Relaxed surfaces of BaAl2Te4 (P2/m)

Miller indices refer to the conventional cell with roughly a = 11.9 Å, b = 12.1 Å, c = 6.9 Å, beta = 90.4°. A slab's termination, or an adsorbate's site, needn't be the most stable one. Unless it was free, the lattice is the bulk crystal's, which may come from another functional.

A (021) slab (24 Al, 12 Ba and 48 Te atoms), relaxed in r2SCAN+rVV10 with the first 34 atoms held:
84
Lattice="11.8185 0 0 0.0571 18.3659 0 0 0 30.2308" pbc="T T F"
Al 1.509 11.347 12.233
Te 5.924 17.2 12.451
Te 6.861 10.673 12.823
Te 10.851 10.628 12.863
Te 11.79 4.106 13.228
Al 4.376 9.968 13.44
Al 7.438 0.614 13.59
Te 8.847 6.719 13.605
Te 1.833 0.332 13.837
Ba 5.881 4.764 13.98
Ba 5.909 13.944 13.976
Te 9.9 0.01 14.119
Te 2.943 11.99 14.351
Al 4.352 18.094 14.366
Al 7.413 8.74 14.516
Te 11.818 14.602 14.728
Te 4.929 8.035 15.133
Te 0.939 8.08 15.093
Te 5.866 1.508 15.505
Al 10.281 7.361 15.723
Te 2.914 4.135 15.867
Al 10.252 16.397 15.851
Te 4.027 16.114 16.1
Ba 11.804 11.339 16.246
Ba 11.776 2.17 16.262
Te 7.792 15.762 16.408
Te 8.847 9.375 16.64
Al 1.566 15.478 16.656
Al 1.48 6.149 16.784
Te 5.895 12.002 17.002
Te 10.823 5.43 17.414
Te 6.833 5.475 17.374
Te 11.818 17.274 17.78
Al 4.348 4.77 17.992
Te 5.75 3.949 8.024
Te 7.009 15.974 8.333
Te 8.842 11.893 8.99
Te 1.821 5.881 9.058
Te 2.842 17.098 9.311
Te 9.825 5.187 9.441
Al 4.719 15.488 9.365
Ba 5.559 0.822 9.527
Ba 5.997 9.891 9.675
Al 4.003 4.967 9.803
Al 7.324 4.783 9.889
Al 7.517 13.937 9.944
Te 0.023 1.406 10.113
Te 0.972 13.204 10.454
Te 4.994 13.229 10.571
Te 5.834 6.619 10.999
Al 10.382 3.285 11.149
Al 10.346 12.515 11.092
Te 2.966 9.34 11.302
Te 3.94 3.009 11.649
Ba 0.09 7.226 11.655
Ba 0.204 16.516 11.651
Te 7.866 2.607 11.761
Al 1.498 2.283 12.073
Te 8.956 14.564 12.053
Al 7.511 13.786 18.122
Te 8.738 1.511 18.182
Te 2.084 13.472 18.452
Ba 5.952 8.778 18.598
Ba 5.737 17.946 18.582
Te 9.916 13.023 18.708
Te 2.893 6.741 18.955
Al 7.295 3.537 19.127
Te 0.404 9.54 19.07
Al 4.605 12.929 19.102
Te 4.842 2.839 19.703
Te 0.804 2.913 19.722
Te 6.151 14.735 20.133
Al 10.131 2.166 20.319
Al 10.258 10.897 20.313
Al 1.686 11.372 20.367
Ba 10.958 6.683 20.573
Ba 11.833 15.291 20.713
Te 2.929 17.241 20.713
Al 1.077 0.594 20.786
Te 4.184 11.034 20.856
Te 8.529 9.156 21.002
Te 8.685 4.115 21.295
Te 10.64 0.116 21.926
Te 11.812 12.055 22.183

A (012) slab (32 Al, 16 Ba and 64 Te atoms), relaxed in r2SCAN+rVV10:
112
Lattice="11.8185 0 0 0.0286 25.1627 0 0 0 27.538" pbc="T T F"
Te 3.117 3.311 8.127
Te 8.954 15.85 8.186
Ba 5.804 8.858 8.259
Te 0.04 9.646 8.343
Ba 0.163 21.343 8.307
Te 5.747 22.207 8.348
Al 1.558 5.291 8.423
Te 4.012 11.739 8.364
Te 1.811 24.281 8.39
Te 4.979 17.867 8.545
Al 7.447 17.875 8.464
Te 10.918 5.228 8.558
Te 6.938 5.468 8.635
Te 1.007 17.927 8.631
Te 9.802 24.129 8.949
Te 7.86 11.604 9.009
Te 8.933 19.811 9.316
Te 5.767 0.905 9.44
Te 2.994 7.222 9.352
Al 1.722 11.423 9.427
Te 0.067 13.515 9.429
Al 4.115 24.007 9.431
Al 4.524 5.035 9.544
Al 10.421 11.417 9.504
Al 7.248 23.943 9.514
Ba 0.078 1.933 9.639
Ba 5.77 14.538 9.575
Al 10.401 17.582 9.559
Al 7.456 4.721 11.095
Al 1.511 17.287 11.124
Ba 11.793 7.631 11.181
Ba 5.81 20.221 11.184
Te 8.842 2.489 11.47
Al 7.359 10.914 11.522
Te 2.926 15.089 11.524
Al 10.309 23.492 11.463
Te 5.885 8.747 11.666
Te 11.785 21.324 11.684
Te 1.847 10.668 12.017
Te 3.999 23.274 12.029
Te 0.99 4.353 12.112
Te 4.994 4.437 12.061
Te 6.874 16.928 12.091
Te 10.867 16.988 12.074
Te 9.87 10.646 12.209
Te 7.817 23.197 12.224
Te 8.87 6.339 12.634
Te 2.913 18.927 12.647
Te 11.771 0.086 12.711
Al 4.318 10.58 12.689
Te 5.851 12.694 12.704
Al 1.535 23.145 12.73
Ba 5.824 1.091 12.903
Al 10.287 4.132 12.93
Ba 0.026 13.669 12.913
Al 4.371 16.74 12.968
Al 1.474 3.706 14.608
Ba 5.938 6.748 14.635
Al 7.418 16.261 14.57
Ba 11.764 19.333 14.625
Te 11.809 7.752 14.827
Al 10.255 9.856 14.808
Te 5.938 20.307 14.833
Al 7.472 22.422 14.849
Te 2.891 1.499 14.904
Te 8.877 14.074 14.891
Te 3.973 9.804 15.314
Te 1.92 22.355 15.329
Te 10.771 3.485 15.426
Te 4.916 16.073 15.447
Te 6.768 3.401 15.477
Te 7.791 9.727 15.509
Te 0.923 16.013 15.464
Te 9.943 22.334 15.521
Te 11.823 11.677 15.854
Te 5.904 24.254 15.872
Te 8.864 17.913 16.014
Al 4.431 22.087 16.016
Te 2.919 5.349 16.068
Al 1.481 9.509 16.075
Ba 11.786 0.208 16.357
Al 4.306 3.117 16.443
Ba 5.98 12.781 16.354
Al 10.279 15.714 16.414
Ba 11.683 5.906 17.899
Al 7.238 2.803 17.994
Al 4.541 9.058 18.024
Al 1.389 15.419 17.979
Ba 6.02 18.463 17.963
Al 1.369 21.584 18.034
Te 5.994 6.933 18.098
Al 7.675 8.994 18.107
Te 11.723 19.486 18.109
Al 10.068 21.578 18.111
Te 8.767 0.616 18.186
Te 2.857 13.191 18.222
Te 3.93 21.397 18.529
Te 1.988 8.872 18.589
Te 4.823 2.371 18.903
Te 10.783 15.074 18.907
Te 0.843 2.61 18.979
Te 6.81 15.135 18.993
Al 10.204 2.548 19.115
Te 9.978 8.72 19.148
Al 4.343 15.126 19.074
Te 6.043 10.794 19.189
Ba 11.627 11.658 19.231
Te 7.778 21.262 19.174
Te 11.75 23.355 19.195
Ba 5.986 24.143 19.279
Te 8.644 4.528 19.411
Te 2.836 17.151 19.352

A (010) slab (16 Al, 8 Ba and 32 Te atoms), relaxed in r2SCAN+rVV10 with the first 12 atoms held:
56
Lattice="11.8185 0 0 0.0571 13.8184 0 0 0 27.9059" pbc="T T F"
Te 8.876 1.717 12.938
Te 2.971 5.192 12.938
Te 8.904 8.626 12.938
Te 3 12.101 12.938
Ba 5.909 0 13.944
Ba 0.014 3.455 13.936
Ba 5.938 6.909 13.944
Ba 0.043 10.364 13.936
Te 0 0 14.943
Te 5.924 3.455 14.942
Te 0.029 6.909 14.943
Te 5.952 10.364 14.942
Ba 5.832 0.161 8.486
Ba 0.106 10.208 8.466
Te 2.987 5.184 8.83
Te 8.774 1.81 8.886
Te 8.982 8.558 8.886
Te 3.006 12.083 8.929
Te 0.939 1.818 10.786
Al 4.428 4.484 10.848
Al 1.527 5.887 10.837
Te 5.009 8.547 10.813
Al 10.293 0.934 10.86
Te 10.852 5.08 10.878
Te 6.927 5.279 10.909
Al 7.476 9.427 10.87
Al 7.428 2.741 10.996
Al 10.344 7.615 10.982
Al 4.445 11.062 11.001
Te 6.936 12.034 10.977
Te 10.888 12.145 10.959
Al 1.558 13.122 10.989
Te 4.894 1.852 11.117
Te 1.053 8.52 11.091
Te 9.863 3.162 16.837
Te 7.932 6.684 16.838
Te 3.955 7.218 16.802
Al 10.196 0.49 16.949
Te 2.008 3.661 16.863
Al 4.454 2.734 17.006
Al 7.445 4.078 16.969
Al 1.547 6.266 16.963
Al 10.378 7.632 17.002
Al 4.324 9.893 16.95
Te 1.86 10.592 17.041
Al 7.529 10.969 16.989
Al 1.629 13.209 16.985
Te 7.79 13.587 17.016
Te 4.053 0.167 17.057
Te 10.004 10.2 17.087
Te 5.897 10.39 19.006
Te 11.823 13.797 19.007
Te 5.949 3.524 19.057
Te 0.055 6.832 19.053
Ba 5.908 7.014 19.419
Ba 11.817 3.348 19.458

A (011) slab (16 Al, 8 Ba and 32 Te atoms), relaxed in r2SCAN+rVV10 with the first 22 atoms held:
56
Lattice="11.8185 0 0 0.0286 13.9318 0 0 0 27.8512" pbc="T T F"
Al 4.348 0.518 11.721
Te 2.914 2.726 11.92
Al 10.224 7.382 11.899
Te 3.998 7.195 12.226
Te 7.763 6.963 12.632
Te 8.847 11.432 12.938
Al 1.538 6.776 12.96
Al 7.413 13.64 13.138
Te 11.79 8.84 13.435
Ba 11.776 2.73 13.924
Ba 5.881 9.707 13.93
Te 0.939 13.205 13.9
Te 4.929 13.175 13.951
Te 5.866 3.603 14.423
Al 10.281 12.731 14.73
Te 8.819 1.002 14.938
Al 7.438 5.657 14.918
Te 1.833 5.472 15.243
Te 9.9 5.259 15.615
Al 4.295 5.073 15.94
Te 2.914 9.729 15.92
Al 1.48 11.932 16.129
Te 1.026 2.816 7.91
Ba 11.769 6.206 8.223
Te 5.703 6.906 8.521
Te 8.797 4.394 8.667
Te 1.747 9 8.942
Al 10.577 2.724 9.106
Te 9.73 8.69 9.646
Te 2.99 13.191 9.848
Al 4.046 8.487 9.897
Al 7.172 8.389 10.02
Al 1.541 1.406 10.104
Te 5.739 10.457 10.478
Te 6.814 0.937 10.888
Te 10.84 0.93 10.915
Ba 5.973 4.342 10.922
Ba 0.148 11.36 10.96
Te 11.753 5.289 11.508
Te 5.863 7.157 16.37
Ba 5.878 1.05 16.928
Ba 11.551 8.131 16.927
Te 6.822 11.475 16.934
Te 10.849 11.557 17.003
Te 11.795 1.965 17.356
Al 4.296 11.016 17.749
Al 1.369 4.044 17.824
Al 10.077 3.919 17.933
Te 2.927 13.201 17.975
Te 3.924 3.825 18.236
Al 7.079 9.76 18.813
Te 7.837 3.221 18.915
Te 11.741 5.52 19.315
Te 8.979 8.266 19.374
Ba 6.312 6.141 19.615
Te 4.781 9.516 19.893

A (230) slab (32 Al, 16 Ba and 64 Te atoms), relaxed in r2SCAN+rVV10:
112
Lattice="6.9093 0 0 -0.1465 42.9242 0 0 0 27.5083" pbc="T T F"
Te 3.068 11.225 8.085
Te 0.108 32.696 8.056
Te 5.242 0.621 8.191
Te 1.805 22.185 8.185
Ba 6.768 16.494 8.359
Ba 3.338 38.064 8.362
Te 1.389 40.812 8.432
Te 5.047 19.396 8.509
Al 2.805 0.044 8.593
Te 5.174 4.964 8.605
Te 6.81 8.482 8.568
Al 6.291 21.569 8.614
Al 2.585 32.378 8.646
Te 3.336 15.644 8.745
Te 1.709 26.531 8.739
Te 3.378 30.06 8.696
Te -0.109 37.139 8.76
Al 0.743 10.751 9.105
Te 1.683 2.229 9.303
Te 5.14 23.748 9.31
Te 3.573 34.636 9.335
Te 6.539 13.087 9.36
Al 4.261 2.708 9.534
Ba 3.405 7.924 9.453
Al 3.906 13.151 9.57
Al 0.803 24.228 9.571
Al 6.215 34.656 9.559
Ba -0.06 29.468 9.67
Al 5.986 5.107 11.075
Ba 3.425 21.237 11.183
Al 2.538 26.573 11.207
Ba 6.743 42.677 11.188
Al 2.803 15.89 11.34
Al 0.428 37.337 11.363
Te 1.65 5.539 11.46
Te 5.124 27.002 11.589
Te 0.17 16.156 11.665
Te 3.057 37.589 11.667
Te 5.158 2.79 12.038
Te 1.601 9.934 11.961
Te 3.286 42.089 12.048
Te 3.308 13.438 12.117
Te -0.043 20.63 12.057
Te 1.688 24.233 12.08
Te -0.1 34.877 12.11
Te 5.141 31.341 12.252
Te 5.012 7.147 12.51
Te 3.557 17.97 12.682
Te 1.623 28.61 12.693
Te 6.51 39.408 12.697
Al 0.659 7.594 12.775
Al 6.167 18.253 12.899
Al 3.892 39.696 12.918
Ba 6.75 12.923 12.968
Al 4.186 29.006 13.01
Ba 3.364 34.333 13.061
Ba 3.35 4.715 14.448
Al 2.528 10.042 14.499
Ba -0.036 26.124 14.541
Al 0.547 20.795 14.61
Al 2.676 42.276 14.59
Al 6.055 31.454 14.734
Te 5.091 10.437 14.815
Te 3.156 21.078 14.826
Te 0.057 42.564 14.811
Te 1.702 31.901 14.998
Te 1.572 7.707 15.256
Te 6.814 4.17 15.399
Te 5.026 14.814 15.428
Te 3.406 25.61 15.391
Te 6.757 18.418 15.452
Te 5.112 29.114 15.548
Te 1.556 36.258 15.47
Te 3.281 39.883 15.461
Te 3.656 1.459 15.841
Te 6.544 22.892 15.843
Te 1.59 12.045 15.92
Te 5.064 33.508 16.048
Al 6.286 1.71 16.145
Al 3.911 23.158 16.168
Al 4.176 12.474 16.301
Ba 3.289 17.811 16.325
Ba 6.734 39.295 16.321
Al 0.728 33.941 16.433
Ba 6.774 9.579 17.838
Al 0.499 4.391 17.95
Al 5.911 14.82 17.937
Al 2.808 25.896 17.938
Al 2.453 36.339 17.974
Te 0.175 25.961 18.149
Ba 3.309 31.123 18.055
Te 3.141 4.411 18.174
Te 1.574 15.3 18.198
Te 5.031 36.819 18.205
Al 5.971 28.296 18.404
Te 6.823 1.909 18.748
Te 3.336 8.988 18.812
Te 5.005 12.516 18.769
Te 3.378 23.403 18.764
Al 4.129 6.67 18.862
Al 0.423 17.478 18.894
Te -0.096 30.565 18.94
Te 1.54 34.083 18.904
Al 3.909 39.004 18.916
Te 1.667 19.652 19
Ba 3.376 0.984 19.146
Ba -0.054 22.553 19.15
Te 5.178 41.16 19.076
Te 4.909 16.862 19.323
Te 1.472 38.427 19.318
Te 3.646 27.823 19.424
Te 6.605 6.351 19.452

A (10-1) slab (16 Al, 8 Ba and 32 Te atoms), relaxed in r2SCAN+rVV10 with the first 14 atoms held:
56
Lattice="12.0978 0 0 0 13.6653 0 0 0 27.7509" pbc="T T F"
Al 0 7.891 12.19
Te 0 10.421 12.742
Te 6.049 6.78 12.889
Te 6.049 13.609 12.896
Te 0 3.356 13.125
Ba 3.027 5.098 13.875
Ba 9.071 5.098 13.875
Ba 3.035 11.931 13.875
Ba 9.063 11.931 13.875
Te 0 6.841 14.626
Te 6.049 3.417 14.862
Te 6.049 10.253 14.855
Te 0 13.441 15.009
Al 0 2.305 15.56
Te 11.152 11.537 8.17
Ba 9.352 0.946 8.392
Ba 9.209 8.767 8.418
Te 6.192 6.958 8.846
Te 6.051 0.043 8.85
Te 0.045 3.185 9.025
Al 11.912 12.057 10.591
Te 8.071 3.386 10.81
Te 4.06 3.451 10.801
Al 0.03 5.058 10.773
Al 6.075 5.138 10.781
Te 3.986 10.245 10.794
Al 5.952 11.976 10.82
Te 2.033 13.501 10.789
Al 6.013 1.715 10.923
Te 1.973 6.765 10.922
Al 5.953 8.543 10.945
Te 10.075 6.706 10.994
Te 7.984 10.263 11.044
Al 0.221 1.606 11.132
Te 10.132 0.217 11.449
Te 1.965 9.98 16.302
Al 11.877 8.591 16.619
Te 4.114 13.599 16.707
Al 6.144 1.653 16.806
Te 10.125 3.432 16.829
Te 2.022 3.491 16.757
Al 6.085 8.482 16.828
Te 4.027 6.811 16.941
Al 6.145 11.885 16.931
Al 6.023 5.058 16.97
Al 12.067 5.138 16.978
Te 8.038 6.745 16.95
Te 10.065 10.361 16.962
Te 8.111 13.617 16.957
Al 0.185 11.805 17.16
Te 12.053 7.012 18.726
Te 5.906 3.238 18.905
Te 6.046 10.154 18.901
Ba 2.888 1.429 19.333
Ba 2.746 9.25 19.359
Te 0.946 12.325 19.581
